Relaxed surfaces of V3B2 (P4/mbm)

Miller indices refer to the conventional cell with roughly a = 5.7 Å, c = 3.0 Å. A slab's termination, or an adsorbate's site, needn't be the most stable one. Unless it was free, the lattice is the bulk crystal's, which may come from another functional.

A (201) slab with V5 beyond the crystal's formula (38 B and 62 V atoms), relaxed in r2SCAN:
100
Lattice="10.058 0 0 3.5952 9.3936 0 0 0 26.3785" pbc="T T F"
V 2.738 6.574 7.579
B 4.447 5.772 8.606
B 7.758 1.086 8.673
B 1.976 2.16 8.671
V 6.697 5.906 8.846
V 9.784 8.888 8.842
V 9.943 1.259 8.853
V 2.872 4.176 8.867
V 10.443 3.722 9.018
V 5.39 3.756 9.032
V 12.208 8.415 9.038
V 7.177 8.402 9.065
B 6.281 1.638 9.344
B 1.954 0.592 9.386
V 3.983 1.573 9.414
V 7.939 3.173 9.422
V 10.874 6.241 9.4
V 4.647 7.859 9.385
B 8.806 5.233 9.473
B 3.033 6.31 9.596
B 9.536 2.341 10.684
B 3.793 3.363 10.684
B 6.291 7.03 10.656
B 10.602 8.05 10.669
V 8.546 7.106 10.816
V 7.906 0.742 10.872
V 1.721 2.416 10.878
V 4.667 5.439 10.851
V 0.351 0.258 11.09
V 5.4 0.251 11.062
V 2.149 4.93 11.136
V 7.186 4.954 11.083
V 5.85 2.772 11.391
V 9.713 4.448 11.425
V 12.653 7.473 11.446
V 6.481 9.16 11.364
B 3.786 1.828 11.581
B 8.091 2.876 11.591
B 10.601 6.518 11.593
B 4.856 7.579 11.577
B 5.583 4.599 12.722
B 8.094 8.262 12.708
B 12.406 9.303 12.743
B 11.312 3.564 12.76
V 9.698 1.99 12.908
V 3.528 3.646 12.902
V 6.479 6.688 12.87
V 10.347 8.348 12.893
V 2.161 1.487 13.189
V 7.19 1.487 13.189
V 3.959 6.184 13.189
V 8.988 6.184 13.189
V 4.683 0.984 13.471
V 7.629 4.019 13.485
V 11.497 5.68 13.509
V 4.39 8.721 13.476
B 5.57 3.064 13.635
B 6.664 8.803 13.619
B 9.881 4.106 13.671
B 12.393 7.769 13.656
B 6.289 0.098 14.788
B 0.537 1.147 14.797
B 3.061 4.789 14.801
B 7.375 5.849 14.786
V 5.322 4.895 14.932
V 8.53 0.202 14.987
V 1.437 3.208 15.014
V 8.263 7.919 14.954
V 5.769 7.437 15.243
V 3.972 2.716 15.288
V 8.981 2.723 15.316
V 10.79 7.413 15.296
V 2.602 0.558 15.501
V 6.475 2.232 15.506
V 3.251 6.928 15.527
V 9.43 5.262 15.562
B 4.845 0.633 15.694
B 7.374 4.318 15.709
B 11.685 5.338 15.722
B 4.124 9.005 15.695
B 4.885 6.057 16.783
B 9.17 7.134 16.905
B 8.1 1.336 17.035
V 10.397 1.401 16.964
B 2.369 2.382 16.993
V 3.271 4.508 16.993
V 7.102 6.127 16.979
V 10.036 9.195 16.957
V 5.767 3.953 17.34
V 10.799 3.966 17.313
V 12.586 8.611 17.347
V 7.533 8.646 17.361
V 4.438 1.715 17.526
V 8.192 3.48 17.536
V 11.279 6.462 17.532
V 5.046 8.191 17.512
B 2.347 0.814 17.707
B 6.623 1.888 17.706
B 3.471 6.595 17.772
V 5.18 5.793 18.799

A (201) slab with V2 beyond the crystal's formula (40 B and 62 V atoms), relaxed in r2SCAN:
102
Lattice="8.2863 0 0 0 11.4021 0 0 0 26.3785" pbc="T T F"
V 5.991 9.547 7.584
B 6.932 7.933 8.591
B 2.818 0.642 8.672
B 7.001 2.189 8.669
B 2.848 6.355 8.651
V 4.725 1.736 8.842
V 0.616 6.796 8.846
V 0.605 1.074 8.861
V 4.736 7.507 8.863
V 6.541 0.005 9.041
V 2.394 2.806 8.996
V 6.535 5.729 9.012
V 2.424 8.518 9.008
B 6.077 3.474 9.344
B 1.942 5.065 9.34
V 0.027 3.813 9.416
V 4.175 4.736 9.413
V 0.001 9.543 9.394
V 4.21 10.41 9.377
B 1.947 10.757 9.398
B 6.084 9.178 9.596
B 5.021 0.626 10.69
B 0.895 2.227 10.677
B 5.033 6.318 10.679
B 0.889 7.934 10.663
V 6.933 7.528 10.839
V 2.784 1.01 10.865
V 6.925 1.831 10.87
V 2.782 6.717 10.863
V 0.432 0.009 11.099
V 4.576 2.845 11.077
V 0.441 5.702 11.07
V 4.564 8.539 11.13
V 2.24 3.879 11.39
V 6.382 4.663 11.382
V 2.238 9.575 11.392
V 6.376 10.384 11.448
B 0.006 3.483 11.582
B 4.151 5.061 11.58
B 0.011 9.187 11.584
B 4.144 10.762 11.591
B 7.206 0.633 12.748
B 3.062 2.224 12.733
B 7.206 6.325 12.715
B 3.058 7.922 12.742
V 4.971 1.01 12.907
V 0.834 1.843 12.9
V 4.974 6.705 12.895
V 0.837 7.538 12.881
V 2.623 0.003 13.193
V 6.767 2.851 13.189
V 2.624 5.698 13.186
V 6.767 8.552 13.189
V 4.413 3.858 13.479
V 0.276 4.691 13.472
V 4.41 9.565 13.498
V 0.273 10.398 13.484
B 2.185 3.477 13.645
B 6.327 5.068 13.63
B 2.189 9.182 13.637
B 6.327 10.779 13.664
B 1.096 0.64 14.799
B 5.241 2.218 14.796
B 1.103 6.341 14.788
B 5.236 7.916 14.795
V 7.157 6.719 14.93
V 7.151 1.038 14.997
V 3.007 1.822 14.989
V 3.009 7.528 14.986
V 0.683 8.564 15.248
V 4.806 0 15.308
V 0.671 2.856 15.302
V 4.814 5.692 15.28
V 6.608 3.87 15.508
V 2.463 4.691 15.514
V 6.6 9.575 15.539
V 2.464 10.386 15.516
B 4.352 3.474 15.701
B 0.226 5.075 15.688
B 4.358 9.169 15.716
B 0.214 10.785 15.699
B 7.449 7.925 16.782
B 3.304 0.636 17.038
V 1.072 0.965 16.966
V 5.22 1.888 16.962
B 7.456 2.227 17.035
B 3.3 6.347 16.981
V 1.037 6.693 17.001
V 5.246 7.56 16.985
V 6.992 5.696 17.338
V 2.852 2.895 17.382
V 2.823 8.585 17.371
V 6.998 11.375 17.366
V 0.522 3.966 17.536
V 4.642 4.627 17.517
V 0.511 9.597 17.515
V 4.631 10.307 17.532
B 6.533 3.512 17.709
B 2.429 5.059 17.707
B 2.399 10.748 17.728
B 6.601 9.17 17.787
V 7.542 7.556 18.794

A (201) slab with V9 beyond the crystal's formula (18 B and 36 V atoms), relaxed in r2SCAN:
54
Lattice="5.701 0 0 0 8.2863 0 0 0 25.4964" pbc="T T F"
V 3.841 0.355 7.437
V 4.799 4.698 7.515
V 0.016 2.15 7.582
V 2.892 6.331 7.641
V 1.949 3.873 7.942
V 1.015 8.173 7.94
B 2.17 1.714 8.056
B 5.068 0.654 9.188
B 3.488 4.794 9.21
V 3.865 2.571 9.348
V 4.641 6.723 9.384
V 2.848 0.227 9.636
V 0.017 4.374 9.612
V 1.003 2.013 9.946
V 1.865 6.168 9.94
B 2.218 3.933 10.112
B 0.633 8.051 10.096
B 5.071 2.842 11.257
B 3.48 6.988 11.273
V 4.687 0.616 11.424
V 3.868 4.763 11.421
V 2.856 2.404 11.714
V 5.7 6.548 11.718
V 1.832 0.058 12.008
V 1.017 4.199 12.011
B 0.63 1.97 12.174
B 2.218 6.111 12.172
B 3.483 0.876 13.324
B 5.071 5.017 13.323
V 4.684 2.788 13.486
V 3.869 6.929 13.488
V 0.001 0.44 13.778
V 2.845 4.583 13.782
V 1.833 2.225 14.075
V 1.014 6.371 14.073
B 2.221 0 14.223
B 0.63 4.146 14.24
B 3.483 3.054 15.385
B 5.068 7.223 15.401
V 3.836 0.819 15.557
V 4.698 4.975 15.551
V 5.684 2.614 15.885
V 2.854 6.761 15.86
V 1.06 0.264 16.113
V 1.836 4.416 16.148
B 2.213 2.193 16.286
B 0.633 6.334 16.308
B 3.531 5.274 17.441
V 3.752 3.114 17.555
V 4.687 7.101 17.557
V 2.809 0.657 17.855
V 5.685 4.837 17.915
V 0.902 2.289 17.981
V 1.86 6.633 18.06

A (320) slab (28 B and 42 V atoms), relaxed in r2SCAN with the first 28 atoms held:
70
Lattice="3.0067 0 0 0 20.5554 0 0 0 25.3464" pbc="T T F"
V 1.503 6.153 10.724
V 1.503 0.509 11.061
B 0 7.821 11.058
B 0 12.825 11.148
V 0 18.974 11.233
B 0 4.568 11.318
B 0 9.572 11.408
V 1.503 16.884 11.404
V 1.503 11.24 11.742
V 0 2.372 12.024
V 1.503 14.059 12.305
V 1.503 8.415 12.643
B 0 15.726 12.639
B 0 0.175 12.729
V 0 6.325 12.814
B 0 12.474 12.9
V 1.503 4.235 12.986
B 0 17.478 12.989
V 1.503 19.146 13.323
V 0 10.278 13.605
V 1.503 1.41 13.887
B 0 3.077 14.22
V 1.503 16.321 14.224
B 0 8.081 14.31
V 0 14.231 14.395
B 0 20.38 14.481
B 0 4.829 14.571
V 1.503 12.141 14.567
V 0 19.865 7.359
V 1.503 10.881 7.714
V 0 3.226 8.027
V 1.503 5.172 8.023
B 0 12.525 7.986
B 0 17.6 8.103
V 1.503 1.06 8.32
B 0 9.402 8.307
B 0 14.295 8.325
V 1.503 16.04 8.563
V 0 7.041 8.755
V 1.503 18.835 9.086
V 1.503 13.187 9.395
B 0 20.482 9.484
B 0 4.915 9.574
V 0 11.074 9.696
B 0 1.695 9.82
V 1.503 8.943 9.818
B 0 17.209 9.776
V 1.503 3.334 10.171
V 0 15.053 10.431
V 1.503 6.502 14.909
V 0 18.167 15.179
V 1.503 9.322 15.448
V 1.503 3.707 15.807
B 0 10.966 15.81
B 0 16.015 15.815
V 0 1.583 15.929
B 0 7.736 16.055
B 0 12.715 16.179
V 1.503 20.04 16.234
V 1.503 14.44 16.522
V 0 5.605 16.877
V 1.503 17.202 17.049
B 0 3.25 17.324
V 1.503 11.481 17.285
B 0 18.927 17.282
B 0 15.677 17.474
B 0 0.14 17.648
V 1.503 7.455 17.603
V 0 9.461 17.552
V 1.503 1.777 17.923
